Relaxed point defects in Al3BC3 (P63cm)

Each is one defect in a periodic cell, named by the atoms that it adds and removes. Nearby atoms may have rearranged, and its site needn't be the most stable one. Unless it was free, the lattice is the bulk crystal's, which may come from another functional.

One Al vacancy (Al53B18C54, net moment 1 μB), relaxed in r2SCAN:
125
Lattice="-8.8514 -5.1103 0 8.8514 -5.1103 0 0 0 15.8536" pbc="T T T"
C -1.062 -8.661 0.266
C -3.951 -6.814 0.268
C 2.126 -6.81 0.266
C -6.875 -5.124 0.268
C 4.915 -5.116 0.267
C -1.067 -4.975 0.266
C -3.933 -3.408 0.267
C 1.976 -3.39 0.268
C -0.987 -1.706 0.266
Al -5.9 -6.812 0.466
Al -5.894 -3.455 0.514
Al 0.044 -3.381 0.518
Al 5.853 -3.385 0.517
Al -2.953 -1.707 0.458
Al -0.899 -8.52 2.259
Al -3.899 -6.729 2.305
Al 1.926 -6.74 2.258
Al -1.029 -5.182 2.258
Al -6.974 -5.12 2.304
Al 4.827 -5.122 2.3
Al -3.881 -3.481 2.298
Al 2.023 -3.478 2.305
Al -0.948 -1.621 2.3
C -5.903 -3.417 2.682
C 0.011 -3.403 2.681
C 5.892 -3.401 2.681
C -2.951 -1.704 2.699
C 2.951 -1.702 2.705
C -0.001 -6.814 2.805
C -0.007 -10.207 2.947
C -2.934 -5.111 2.948
C 2.941 -5.124 2.947
B -2.953 -8.513 4.114
B -5.903 -3.41 4.115
B 0.005 -3.408 4.114
B -2.951 -1.704 4.137
B 2.951 -1.703 4.141
B 0.001 -6.812 4.243
B -0.002 -10.213 4.383
B -2.943 -5.112 4.384
B 2.945 -5.116 4.384
C -0.001 -3.405 5.55
C 5.9 -3.408 5.55
C -5.899 -3.407 5.55
C -2.95 -1.703 5.569
C 2.951 -1.703 5.573
C 0 -6.814 5.673
C -2.951 -5.11 5.809
C 2.951 -5.11 5.809
C 0 -0.001 5.809
Al 1.042 -8.467 6.181
Al -1.953 -6.889 6.181
Al 3.971 -6.888 6.172
Al -4.999 -5.105 6.171
Al 0.911 -5.085 6.181
Al 6.802 -5.105 6.171
Al -1.921 -3.338 6.171
Al 3.98 -3.338 6.171
Al 1.02 -1.777 6.171
Al -2.952 -5.107 7.929
Al 2.954 -5.11 7.929
Al -0.002 -0.003 7.929
C 0.985 -8.524 8.198
C -1.973 -6.811 8.198
C 3.933 -6.814 8.192
C -4.916 -5.109 8.191
C 0.989 -5.106 8.198
C 6.885 -5.109 8.192
C -1.966 -3.407 8.192
C 3.935 -3.408 8.191
C 0.982 -1.703 8.191
Al 0 -6.814 8.265
Al -5.901 -3.408 8.403
Al 0.001 -3.406 8.403
Al 5.9 -3.406 8.403
Al -2.95 -1.703 8.373
Al 2.951 -1.703 8.371
Al 0.931 -8.567 10.21
Al -1.983 -6.743 10.21
Al 3.897 -6.743 10.211
Al -4.836 -5.114 10.209
Al 1.053 -5.131 10.21
Al 6.964 -5.113 10.211
Al -2.01 -3.474 10.21
Al 3.89 -3.474 10.208
Al 0.947 -1.631 10.208
C -5.901 -3.406 10.608
C 0 -3.407 10.608
C 5.902 -3.406 10.608
C -2.95 -1.703 10.625
C 2.951 -1.703 10.619
C 0 -6.814 10.668
C 0 -10.218 10.87
C -2.948 -5.112 10.87
C 2.948 -5.111 10.87
B -2.948 -8.517 12.042
B 2.949 -8.515 12.042
B -0.001 -3.409 12.042
B 0.001 -6.812 12.102
B -2.951 -1.704 12.06
B 2.951 -1.703 12.053
B -8.844 -5.113 12.308
B -2.956 -5.115 12.308
B 2.949 -5.103 12.308
C 2.949 -8.512 13.474
C 0 -6.815 13.542
C -0.003 -3.411 13.474
C 5.905 -3.409 13.475
C -2.951 -1.704 13.495
C 2.951 -1.703 13.487
C -2.965 -5.117 13.732
C 2.952 -5.093 13.732
C 0.013 -0.011 13.732
Al -1.028 -8.439 14.122
Al -3.978 -6.902 14.084
Al 1.92 -6.892 14.123
Al -6.784 -5.104 14.083
Al -0.894 -5.113 14.123
Al 5.008 -5.104 14.087
Al -3.986 -3.332 14.089
Al 1.912 -3.322 14.083
Al -1.024 -1.787 14.086
Al -3.002 -5.131 15.826
Al 2.952 -5.053 15.823
Al 0.048 -0.034 15.823
